Relaxed surfaces of Pd16S7 (I-43m)

Miller indices refer to the conventional cell with roughly a = 8.9 Å. A slab's termination, or an adsorbate's site, needn't be the most stable one. Unless it was free, the lattice is the bulk crystal's, which may come from another functional.

A (111) slab with O added as an adsorbate (OPd64S28), relaxed in r2SCAN with the first 48 atoms held:
93
Lattice="12.7087 0 0 6.3544 11.0061 0 0 0 25.4203" pbc="T T F"
Pd 4.846 2.798 6.411
Pd 7.863 2.798 6.411
S 12.709 3.647 6.397
Pd 6.354 5.411 6.411
S 9.513 9.183 6.397
S 15.905 9.183 6.397
Pd 10.606 4.258 6.899
Pd 14.811 4.258 6.899
Pd 8.991 7.056 6.899
Pd 16.427 7.056 6.899
Pd 11.093 10.698 6.899
Pd 14.324 10.698 6.899
Pd 2.606 1.505 7.085
Pd 10.102 1.505 7.085
Pd 6.354 7.996 7.085
S 6.354 1.257 7.258
S 4.266 4.874 7.258
S 8.443 4.874 7.258
Pd 12.709 1.854 7.828
Pd 7.96 10.079 7.828
Pd 17.457 10.079 7.828
Pd 6.354 3.669 8.49
Pd 11.226 6.481 8.591
Pd 14.192 6.481 8.591
Pd 12.709 9.05 8.591
S 0 0 9.248
S 3.16 1.824 9.176
S 9.549 1.824 9.176
S 6.354 7.358 9.176
Pd 6.354 0.636 9.495
Pd 11.131 3.394 9.513
Pd 14.286 3.394 9.513
Pd 3.728 5.185 9.495
Pd 8.981 5.185 9.495
Pd 8.505 7.943 9.513
Pd 16.912 7.943 9.513
Pd 10.083 10.675 9.513
Pd 15.335 10.675 9.513
S 12.709 5.045 9.896
S 10.723 8.484 9.896
S 14.694 8.484 9.896
Pd 4.777 2.758 10.413
Pd 7.932 2.758 10.413
Pd 6.354 5.49 10.413
Pd 12.709 7.337 10.889
Pd 12.709 1.7 11.078
Pd 7.827 10.156 11.078
Pd 17.591 10.156 11.078
S 6.354 0.054 11.687
S 3.218 5.477 11.675
S 9.491 5.477 11.675
S 6.354 3.657 11.88
Pd 4.174 0.629 12.093
Pd 8.535 0.629 12.093
Pd 2.647 3.305 12.115
Pd 10.062 3.305 12.115
Pd 12.709 4.35 12.116
Pd 4.802 7.073 12.093
Pd 7.907 7.073 12.093
Pd 10.121 8.836 12.113
Pd 15.297 8.836 12.113
S 1.954 1.128 12.463
S 10.755 1.128 12.463
S 6.354 8.739 12.471
Pd 11.106 6.415 12.976
Pd 14.312 6.415 12.976
Pd 12.709 9.183 12.98
Pd 12.709 0.004 13.536
Pd 4.917 2.728 13.828
Pd 7.792 2.728 13.828
Pd 6.354 5.48 13.791
S 12.709 7.335 14.325
S 12.709 3.793 14.363
S 9.627 9.097 14.362
S 15.791 9.097 14.362
Pd 2.541 1.49 14.588
Pd 10.168 1.49 14.588
Pd 6.354 8.113 14.614
Pd 10.467 4.273 14.659
Pd 14.95 4.273 14.659
Pd 8.931 6.941 14.658
Pd 16.487 6.941 14.658
Pd 11.155 10.801 14.664
Pd 14.263 10.801 14.664
S 6.354 1.33 15.109
S 4.389 4.815 15.131
S 8.32 4.815 15.131
Pd 12.709 1.873 15.499
Pd 7.981 10.097 15.504
Pd 17.437 10.097 15.504
Pd 6.354 3.99 16.023
O 6.354 1.794 16.559
S 12.709 0.012 16.83

A (111) slab with O added as an adsorbate (OPd64S28), relaxed in r2SCAN with the first 44 atoms held:
93
Lattice="12.7087 0 0 6.3544 11.0061 0 0 0 25.4203" pbc="T T F"
S 0 0 6.103
Pd 6.354 3.669 6.988
Pd 12.709 1.852 7.45
Pd 7.958 10.08 7.45
Pd 17.46 10.08 7.45
S 6.354 1.413 7.788
S 4.401 4.797 7.788
S 8.308 4.797 7.788
Pd 2.585 1.493 8.307
Pd 10.123 1.493 8.307
Pd 10.483 4.277 8.261
Pd 14.935 4.277 8.261
Pd 8.946 6.94 8.261
Pd 16.472 6.94 8.261
Pd 6.354 8.021 8.307
Pd 11.172 10.795 8.261
Pd 14.246 10.795 8.261
S 12.709 7.337 8.528
S 12.709 3.777 8.572
S 9.626 9.117 8.572
S 15.792 9.117 8.572
Pd 4.882 2.819 9.248
Pd 7.827 2.819 9.248
Pd 6.354 5.369 9.248
Pd 0 0 9.437
Pd 11.131 6.427 9.913
Pd 14.286 6.427 9.913
Pd 12.709 9.159 9.913
S 1.985 1.146 10.43
S 10.723 1.146 10.43
S 6.354 8.714 10.43
Pd 4.204 0.605 10.813
Pd 8.505 0.605 10.813
Pd 2.626 3.338 10.813
Pd 10.083 3.338 10.813
Pd 12.709 4.305 10.831
Pd 4.777 7.063 10.813
Pd 7.932 7.063 10.813
Pd 10.083 8.854 10.831
Pd 15.335 8.854 10.831
S 6.354 3.669 11.078
S 6.354 0 11.241
S 3.177 5.503 11.241
S 9.532 5.503 11.241
Pd 7.814 10.163 11.843
Pd 12.698 1.688 11.853
Pd 17.595 10.171 11.853
Pd 12.706 7.339 12.027
Pd 7.994 2.722 12.415
Pd 4.736 2.784 12.494
Pd 6.311 5.513 12.494
S 12.686 5.09 13.046
S 14.644 8.481 13.046
S 10.722 8.484 13.062
Pd 6.323 0.673 13.405
Pd 11.133 3.421 13.425
Pd 14.226 3.425 13.435
Pd 3.66 5.225 13.442
Pd 8.933 5.193 13.405
Pd 8.499 7.966 13.394
Pd 16.855 7.98 13.435
Pd 10.059 10.669 13.394
Pd 15.313 10.66 13.425
S 12.7 0.005 13.73
S 3.1 1.826 13.731
S 9.567 1.814 13.742
S 6.323 7.408 13.731
Pd 11.204 6.476 14.316
Pd 12.702 9.071 14.316
Pd 6.499 3.585 14.362
Pd 14.157 6.501 14.409
Pd 12.635 1.85 15.139
Pd 17.424 10.145 15.139
Pd 8.021 10.044 15.161
S 6.26 1.429 15.62
S 8.246 4.87 15.62
S 3.929 5.069 15.733
Pd 2.555 1.516 15.834
Pd 6.319 8.035 15.834
Pd 10.012 1.557 15.872
Pd 10.43 4.337 16.027
Pd 8.979 7.057 15.96
Pd 11.087 10.708 15.96
Pd 14.168 10.811 16.027
Pd 14.564 4.231 16.077
Pd 16.326 7.284 16.077
Pd 4.707 2.978 16.321
Pd 6.129 5.441 16.321
S 9.572 9.149 16.528
S 12.474 3.611 16.597
S 15.819 9.404 16.597
Pd 7.778 2.847 16.66
O 9.3 9.305 17.988
